Relaxed surfaces of V8N (P42/mnm)

Miller indices refer to the conventional cell with roughly a = 8.7 Å, c = 3.0 Å. A slab's termination, or an adsorbate's site, needn't be the most stable one. Unless it was free, the lattice is the bulk crystal's, which may come from another functional.

A (110) slab (4 N and 32 V atoms), relaxed in r2SCAN with the first 18 atoms held:
36
Lattice="2.959 0 0 0 12.2727 0 0 0 25.4539" pbc="T T F"
V 0 0 6.262
V 0 3.119 6.415
V 0 9.154 6.415
V 0 6.136 6.632
V 1.48 1.564 7.6
V 1.48 10.708 7.6
V 1.48 4.575 7.804
V 1.48 7.697 7.804
V 0 0 8.884
V 0 2.995 9.202
V 0 9.278 9.202
V 0 6.136 9.409
N 0 0 10.788
V 1.48 1.379 10.788
V 1.48 4.211 10.788
N 1.48 6.136 10.788
V 1.48 8.062 10.788
V 1.48 10.894 10.788
V 0 6.136 12.155
V 0 2.986 12.355
V 0 9.287 12.355
V 0 0 12.697
V 1.48 4.537 13.787
V 1.48 7.735 13.787
V 1.48 1.561 13.951
V 1.48 10.712 13.951
V 0 6.136 15.052
V 0 3.121 15.353
V 0 9.152 15.353
V 0 0 15.548
V 1.48 1.844 16.811
V 1.48 4.851 16.768
V 1.48 7.422 16.768
V 1.48 10.429 16.811
N 1.48 0 16.935
N 0 6.136 17.114

A (110) slab (4 N and 32 V atoms), relaxed in r2SCAN with the first 18 atoms held:
36
Lattice="2.959 0 0 0 12.2727 0 0 0 25.4539" pbc="T T F"
N 0 6.136 5.832
N 1.48 0 6.045
V 1.48 1.847 6.155
V 1.48 4.851 6.179
V 1.48 7.421 6.179
V 1.48 10.426 6.155
V 0 0 7.421
V 0 3.128 7.605
V 0 9.144 7.605
V 0 6.136 7.895
V 1.48 1.585 9.025
V 1.48 10.688 9.025
V 1.48 4.551 9.172
V 1.48 7.721 9.172
V 0 0 10.241
V 0 2.995 10.581
V 0 9.278 10.581
V 0 6.136 10.788
N 0 0 12.148
V 1.48 1.389 12.131
V 1.48 10.883 12.131
V 1.48 4.218 12.157
N 1.48 6.136 12.165
V 1.48 8.055 12.157
V 0 6.136 13.565
V 0 2.97 13.767
V 0 9.303 13.767
V 0 0 14.049
V 1.48 4.571 15.154
V 1.48 7.702 15.154
V 1.48 1.555 15.355
V 1.48 10.718 15.355
V 0 6.136 16.328
V 0 3.117 16.543
V 0 9.156 16.543
V 0 0 16.686

A (110) slab with H added as an adsorbate (1 H, 12 N and 96 V atoms), relaxed in r2SCAN with the first 54 atoms held:
109
Lattice="8.8771 0 0 0 12.2727 0 0 0 25.4539" pbc="T T F"
V 0 0 6.262
V 2.959 0 6.262
V 5.918 0 6.262
V 0 3.119 6.415
V 2.959 3.119 6.415
V 5.918 3.119 6.415
V 0 9.154 6.415
V 2.959 9.154 6.415
V 5.918 9.154 6.415
V 0 6.136 6.632
V 2.959 6.136 6.632
V 5.918 6.136 6.632
V 1.48 1.564 7.6
V 4.439 1.564 7.6
V 7.398 1.564 7.6
V 1.48 10.708 7.6
V 4.439 10.708 7.6
V 7.398 10.708 7.6
V 1.48 4.575 7.804
V 4.439 4.575 7.804
V 7.398 4.575 7.804
V 1.48 7.697 7.804
V 4.439 7.697 7.804
V 7.398 7.697 7.804
V 0 0 8.884
V 2.959 0 8.884
V 5.918 0 8.884
V 0 2.995 9.202
V 2.959 2.995 9.202
V 5.918 2.995 9.202
V 0 9.278 9.202
V 2.959 9.278 9.202
V 5.918 9.278 9.202
V 0 6.136 9.409
V 2.959 6.136 9.409
V 5.918 6.136 9.409
N 0 0 10.788
N 2.959 0 10.788
N 5.918 0 10.788
V 1.48 1.379 10.788
V 4.439 1.379 10.788
V 7.398 1.379 10.788
V 1.48 4.211 10.788
V 4.439 4.211 10.788
V 7.398 4.211 10.788
N 1.48 6.136 10.788
N 4.439 6.136 10.788
N 7.398 6.136 10.788
V 1.48 8.062 10.788
V 4.439 8.062 10.788
V 7.398 8.062 10.788
V 1.48 10.894 10.788
V 4.439 10.894 10.788
V 7.398 10.894 10.788
V 0 6.139 12.156
V 2.959 6.139 12.156
V 5.918 6.139 12.156
V 2.959 2.986 12.348
V 5.92 2.988 12.352
V 8.875 2.988 12.352
V -0.001 9.286 12.354
V 2.959 9.289 12.355
V 5.919 9.286 12.354
V 0.004 0 12.698
V 5.914 0 12.698
V 2.959 12.271 12.697
V 1.472 4.54 13.789
V 4.446 4.54 13.789
V 7.398 4.545 13.781
V 1.472 7.737 13.788
V 4.446 7.737 13.788
V 7.398 7.731 13.779
V 1.477 1.561 13.943
V 4.441 1.561 13.943
V 1.48 10.705 13.95
V 4.438 10.705 13.95
V 7.398 1.563 13.951
V 7.398 10.71 13.95
V 2.959 6.131 15.062
V 5.922 6.139 15.057
V 8.873 6.139 15.057
V 2.959 3.126 15.331
V 0.004 3.115 15.357
V 5.914 3.115 15.357
V 2.959 9.131 15.352
V 5.923 9.152 15.36
V 8.873 9.152 15.36
V 5.92 12.268 15.543
V 8.875 12.268 15.543
V 2.959 0.004 15.554
V 7.398 1.836 16.79
V 1.557 1.853 16.823
V 4.361 1.853 16.823
V 1.477 4.838 16.772
V 4.441 4.838 16.772
V 7.398 4.842 16.758
V 1.479 7.396 16.786
V 4.439 7.396 16.786
V 7.398 7.417 16.769
V 1.541 10.449 16.817
V 4.377 10.449 16.817
V 7.398 10.426 16.789
N 1.452 0.009 16.937
N 4.466 0.009 16.937
N 7.398 12.269 16.923
N 2.959 6.109 17.131
N 5.921 6.126 17.119
N 8.874 6.126 17.119
H 2.959 8.871 17.188

A (110) slab with H added as an adsorbate (1 H, 12 N and 96 V atoms), relaxed in r2SCAN with the first 54 atoms held:
109
Lattice="8.8771 0 0 0 12.2727 0 0 0 25.4539" pbc="T T F"
N 0 6.136 5.832
N 2.959 6.136 5.832
N 5.918 6.136 5.832
N 1.48 0 6.045
N 4.439 0 6.045
N 7.398 0 6.045
V 1.48 1.847 6.155
V 4.439 1.847 6.155
V 7.398 1.847 6.155
V 1.48 4.851 6.179
V 4.439 4.851 6.179
V 7.398 4.851 6.179
V 1.48 7.421 6.179
V 4.439 7.421 6.179
V 7.398 7.421 6.179
V 1.48 10.426 6.155
V 4.439 10.426 6.155
V 7.398 10.426 6.155
V 0 0 7.421
V 2.959 0 7.421
V 5.918 0 7.421
V 0 3.128 7.605
V 2.959 3.128 7.605
V 5.918 3.128 7.605
V 0 9.144 7.605
V 2.959 9.144 7.605
V 5.918 9.144 7.605
V 0 6.136 7.895
V 2.959 6.136 7.895
V 5.918 6.136 7.895
V 1.48 1.585 9.025
V 4.439 1.585 9.025
V 7.398 1.585 9.025
V 1.48 10.688 9.025
V 4.439 10.688 9.025
V 7.398 10.688 9.025
V 1.48 4.551 9.172
V 4.439 4.551 9.172
V 7.398 4.551 9.172
V 1.48 7.721 9.172
V 4.439 7.721 9.172
V 7.398 7.721 9.172
V 0 0 10.241
V 2.959 0 10.241
V 5.918 0 10.241
V 0 2.995 10.581
V 2.959 2.995 10.581
V 5.918 2.995 10.581
V 0 9.278 10.581
V 2.959 9.278 10.581
V 5.918 9.278 10.581
V 0 6.136 10.788
V 2.959 6.136 10.788
V 5.918 6.136 10.788
N 0 0 12.15
N 2.959 0 12.15
V 1.48 1.388 12.138
V 4.441 1.389 12.132
V 7.395 1.389 12.132
V 1.48 10.885 12.138
V 4.441 10.884 12.132
V 7.395 10.884 12.132
N 5.918 0 12.154
V 1.48 4.218 12.152
V 4.439 4.217 12.153
V 7.398 4.217 12.153
N 1.48 6.136 12.163
N 4.438 6.136 12.163
N 7.398 6.136 12.163
V 1.48 8.055 12.152
V 4.439 8.055 12.153
V 7.398 8.055 12.153
V 0 6.136 13.561
V 2.959 6.136 13.561
V 5.918 6.136 13.56
V 2.963 2.974 13.763
V 5.918 2.976 13.756
V 8.873 2.974 13.763
V 2.963 9.298 13.763
V 5.918 9.297 13.756
V 8.873 9.298 13.763
V 2.977 0 14.053
V 5.918 0 14.062
V 8.859 0 14.053
V 1.48 4.569 15.148
V 4.438 4.569 15.15
V 7.398 4.569 15.15
V 1.48 7.704 15.148
V 4.438 7.703 15.15
V 7.398 7.703 15.15
V 1.48 1.558 15.322
V 1.48 10.715 15.322
V 4.438 1.559 15.366
V 7.398 1.559 15.366
V 4.438 10.714 15.366
V 7.398 10.714 15.366
V 2.965 6.136 16.317
V 5.918 6.136 16.323
V 8.872 6.136 16.317
V 0.004 3.11 16.533
V 2.955 3.11 16.533
V 5.918 3.093 16.533
V 0.004 9.162 16.533
V 2.955 9.162 16.533
V 5.918 9.18 16.533
V 5.918 0 16.687
V 0.157 0 16.781
V 2.803 0 16.781
H 1.48 0 18.042

A (110) slab with H added as an adsorbate (1 H, 12 N and 96 V atoms), relaxed in r2SCAN with the first 54 atoms held:
109
Lattice="8.8771 0 0 0 12.2727 0 0 0 25.4539" pbc="T T F"
N 0 6.136 5.832
N 2.959 6.136 5.832
N 5.918 6.136 5.832
N 1.48 0 6.045
N 4.439 0 6.045
N 7.398 0 6.045
V 1.48 1.847 6.155
V 4.439 1.847 6.155
V 7.398 1.847 6.155
V 1.48 4.851 6.179
V 4.439 4.851 6.179
V 7.398 4.851 6.179
V 1.48 7.421 6.179
V 4.439 7.421 6.179
V 7.398 7.421 6.179
V 1.48 10.426 6.155
V 4.439 10.426 6.155
V 7.398 10.426 6.155
V 0 0 7.421
V 2.959 0 7.421
V 5.918 0 7.421
V 0 3.128 7.605
V 2.959 3.128 7.605
V 5.918 3.128 7.605
V 0 9.144 7.605
V 2.959 9.144 7.605
V 5.918 9.144 7.605
V 0 6.136 7.895
V 2.959 6.136 7.895
V 5.918 6.136 7.895
V 1.48 1.585 9.025
V 4.439 1.585 9.025
V 7.398 1.585 9.025
V 1.48 10.688 9.025
V 4.439 10.688 9.025
V 7.398 10.688 9.025
V 1.48 4.551 9.172
V 4.439 4.551 9.172
V 7.398 4.551 9.172
V 1.48 7.721 9.172
V 4.439 7.721 9.172
V 7.398 7.721 9.172
V 0 0 10.241
V 2.959 0 10.241
V 5.918 0 10.241
V 0 2.995 10.581
V 2.959 2.995 10.581
V 5.918 2.995 10.581
V 0 9.278 10.581
V 2.959 9.278 10.581
V 5.918 9.278 10.581
V 0 6.136 10.788
V 2.959 6.136 10.788
V 5.918 6.136 10.788
N 0.001 -0.001 12.148
N 2.958 -0.001 12.148
N 5.918 0 12.147
V 1.48 1.39 12.14
V 4.439 1.389 12.127
V 7.398 1.389 12.127
V 1.48 10.882 12.128
V 4.439 10.883 12.129
V 7.398 10.883 12.129
V 1.48 4.219 12.157
V 4.439 4.218 12.156
V 7.398 4.218 12.157
N 1.48 6.137 12.164
N 4.438 6.137 12.165
N 7.398 6.137 12.165
V 1.48 8.056 12.155
V 4.438 8.056 12.154
V 7.398 8.056 12.154
V 0.001 6.138 13.563
V 2.958 6.138 13.563
V 5.918 6.138 13.563
V 0.002 2.967 13.761
V 2.958 2.967 13.762
V 5.918 2.966 13.759
V 0.001 9.305 13.764
V 2.958 9.305 13.764
V 5.918 9.304 13.763
V 0 0 14.048
V 2.959 0 14.048
V 5.918 0 14.047
V 4.44 4.574 15.15
V 7.397 4.574 15.15
V 1.48 4.576 15.155
V 1.48 7.708 15.157
V 4.439 7.706 15.151
V 7.398 7.706 15.151
V 4.442 10.717 15.348
V 7.395 10.717 15.348
V 1.48 1.551 15.371
V 4.442 1.558 15.355
V 7.395 1.558 15.355
V 1.48 10.722 15.356
V 2.964 6.148 16.325
V 8.873 6.148 16.325
V 5.918 6.158 16.333
V 5.918 3.131 16.536
V 2.981 3.154 16.53
V 8.856 3.155 16.53
V 2.964 9.168 16.543
V 5.919 9.158 16.544
V 8.873 9.168 16.543
V 0.002 0.005 16.683
V 2.957 0.005 16.683
V 5.918 0.003 16.681
H 1.48 1.349 17.202

A (110) slab with S added as an adsorbate (12 N, 1 S and 96 V atoms), relaxed in r2SCAN with the first 54 atoms held:
109
Lattice="8.8771 0 0 0 12.2727 0 0 0 25.4539" pbc="T T F"
N 0 6.136 5.832
N 2.959 6.136 5.832
N 5.918 6.136 5.832
N 1.48 0 6.045
N 4.439 0 6.045
N 7.398 0 6.045
V 1.48 1.847 6.155
V 4.439 1.847 6.155
V 7.398 1.847 6.155
V 1.48 4.851 6.179
V 4.439 4.851 6.179
V 7.398 4.851 6.179
V 1.48 7.421 6.179
V 4.439 7.421 6.179
V 7.398 7.421 6.179
V 1.48 10.426 6.155
V 4.439 10.426 6.155
V 7.398 10.426 6.155
V 0 0 7.421
V 2.959 0 7.421
V 5.918 0 7.421
V 0 3.128 7.605
V 2.959 3.128 7.605
V 5.918 3.128 7.605
V 0 9.144 7.605
V 2.959 9.144 7.605
V 5.918 9.144 7.605
V 0 6.136 7.895
V 2.959 6.136 7.895
V 5.918 6.136 7.895
V 1.48 1.585 9.025
V 4.439 1.585 9.025
V 7.398 1.585 9.025
V 1.48 10.688 9.025
V 4.439 10.688 9.025
V 7.398 10.688 9.025
V 1.48 4.551 9.172
V 4.439 4.551 9.172
V 7.398 4.551 9.172
V 1.48 7.721 9.172
V 4.439 7.721 9.172
V 7.398 7.721 9.172
V 0 0 10.241
V 2.959 0 10.241
V 5.918 0 10.241
V 0 2.995 10.581
V 2.959 2.995 10.581
V 5.918 2.995 10.581
V 0 9.278 10.581
V 2.959 9.278 10.581
V 5.918 9.278 10.581
V 0 6.136 10.788
V 2.959 6.136 10.788
V 5.918 6.136 10.788
N 5.918 0 12.149
V 1.48 1.387 12.145
V 4.439 1.388 12.128
V 7.397 1.388 12.128
V 1.48 10.88 12.132
V 4.439 10.883 12.133
V 7.398 10.883 12.133
N 0 12.27 12.147
N 2.959 12.27 12.147
V 1.48 4.217 12.155
V 4.436 4.216 12.156
V 7.4 4.216 12.156
N 1.48 6.136 12.165
N 4.438 6.136 12.164
N 7.398 6.136 12.164
V 1.48 8.054 12.155
V 4.437 8.055 12.154
V 7.399 8.055 12.154
V 0.001 6.137 13.565
V 2.958 6.137 13.565
V 5.918 6.137 13.559
V 2.961 2.97 13.761
V 5.918 2.968 13.772
V 8.876 2.97 13.761
V 0.003 9.294 13.77
V 2.956 9.294 13.77
V 5.918 9.3 13.763
V 2.962 12.266 14.049
V 8.874 12.266 14.049
V 5.918 12.269 14.052
V 4.441 4.57 15.148
V 7.395 4.57 15.148
V 1.48 4.562 15.161
V 1.48 7.699 15.163
V 4.434 7.699 15.156
V 7.402 7.699 15.156
V 1.48 1.553 15.288
V 4.444 1.551 15.354
V 7.392 1.551 15.354
V 1.48 10.717 15.365
V 4.441 10.71 15.353
V 7.395 10.71 15.353
V 2.96 6.103 16.325
V 5.918 6.133 16.306
V 8.876 6.103 16.325
V 5.918 3.114 16.545
V 2.961 9.18 16.547
V 5.918 9.16 16.528
V 8.875 9.18 16.547
V 2.965 3.095 16.597
V 8.872 3.095 16.597
V 2.978 0.009 16.74
V 5.918 0.001 16.687
V 8.858 0.009 16.74
S 1.48 1.586 17.764

A (110) slab with S added as an adsorbate (12 N, 1 S and 96 V atoms), relaxed in r2SCAN with the first 54 atoms held:
109
Lattice="8.8771 0 0 0 12.2727 0 0 0 25.4539" pbc="T T F"
V 0 0 6.262
V 2.959 0 6.262
V 5.918 0 6.262
V 0 3.119 6.415
V 2.959 3.119 6.415
V 5.918 3.119 6.415
V 0 9.154 6.415
V 2.959 9.154 6.415
V 5.918 9.154 6.415
V 0 6.136 6.632
V 2.959 6.136 6.632
V 5.918 6.136 6.632
V 1.48 1.564 7.6
V 4.439 1.564 7.6
V 7.398 1.564 7.6
V 1.48 10.708 7.6
V 4.439 10.708 7.6
V 7.398 10.708 7.6
V 1.48 4.575 7.804
V 4.439 4.575 7.804
V 7.398 4.575 7.804
V 1.48 7.697 7.804
V 4.439 7.697 7.804
V 7.398 7.697 7.804
V 0 0 8.884
V 2.959 0 8.884
V 5.918 0 8.884
V 0 2.995 9.202
V 2.959 2.995 9.202
V 5.918 2.995 9.202
V 0 9.278 9.202
V 2.959 9.278 9.202
V 5.918 9.278 9.202
V 0 6.136 9.409
V 2.959 6.136 9.409
V 5.918 6.136 9.409
N 0 0 10.788
N 2.959 0 10.788
N 5.918 0 10.788
V 1.48 1.379 10.788
V 4.439 1.379 10.788
V 7.398 1.379 10.788
V 1.48 4.211 10.788
V 4.439 4.211 10.788
V 7.398 4.211 10.788
N 1.48 6.136 10.788
N 4.439 6.136 10.788
N 7.398 6.136 10.788
V 1.48 8.062 10.788
V 4.439 8.062 10.788
V 7.398 8.062 10.788
V 1.48 10.894 10.788
V 4.439 10.894 10.788
V 7.398 10.894 10.788
V 0.002 6.143 12.157
V 2.959 6.145 12.159
V 5.917 6.142 12.156
V 0.002 2.987 12.35
V 5.917 2.986 12.349
V 2.957 2.989 12.35
V 0.003 9.287 12.356
V 2.957 9.291 12.359
V 5.915 9.287 12.355
V 2.961 0.001 12.698
V 5.915 12.268 12.697
V 8.875 12.268 12.698
V 4.433 4.547 13.787
V 7.404 4.541 13.781
V 1.481 4.556 13.78
V 1.487 7.737 13.797
V 4.429 7.741 13.801
V 7.402 7.739 13.788
V 1.48 1.562 13.945
V 4.432 1.561 13.939
V 7.397 1.558 13.946
V 7.397 10.711 13.948
V 1.48 10.705 13.955
V 4.431 10.705 13.953
V 5.924 6.139 15.045
V 8.874 6.141 15.048
V 2.959 6.152 15.065
V 2.958 3.116 15.344
V 5.915 3.126 15.327
V 8.871 3.119 15.346
V 5.931 9.146 15.346
V 2.955 9.177 15.377
V 8.856 9.151 15.358
V 2.954 0.011 15.544
V 5.918 0.001 15.543
V 8.864 0.004 15.54
V 1.47 4.833 16.746
V 1.468 1.867 16.801
V 4.483 1.865 16.821
V 7.332 1.857 16.818
V 4.448 4.833 16.755
V 7.399 4.842 16.764
V 1.481 7.411 16.834
V 4.437 7.412 16.837
V 7.398 7.42 16.751
V 7.35 10.454 16.833
N 1.466 0.033 16.921
N 4.428 0.032 16.928
N 7.407 0.019 16.945
V 1.419 10.461 16.85
V 4.508 10.46 16.858
N 2.959 6.049 17.108
N 0.002 6.123 17.111
N 5.916 6.123 17.107
S 2.958 9.014 17.901
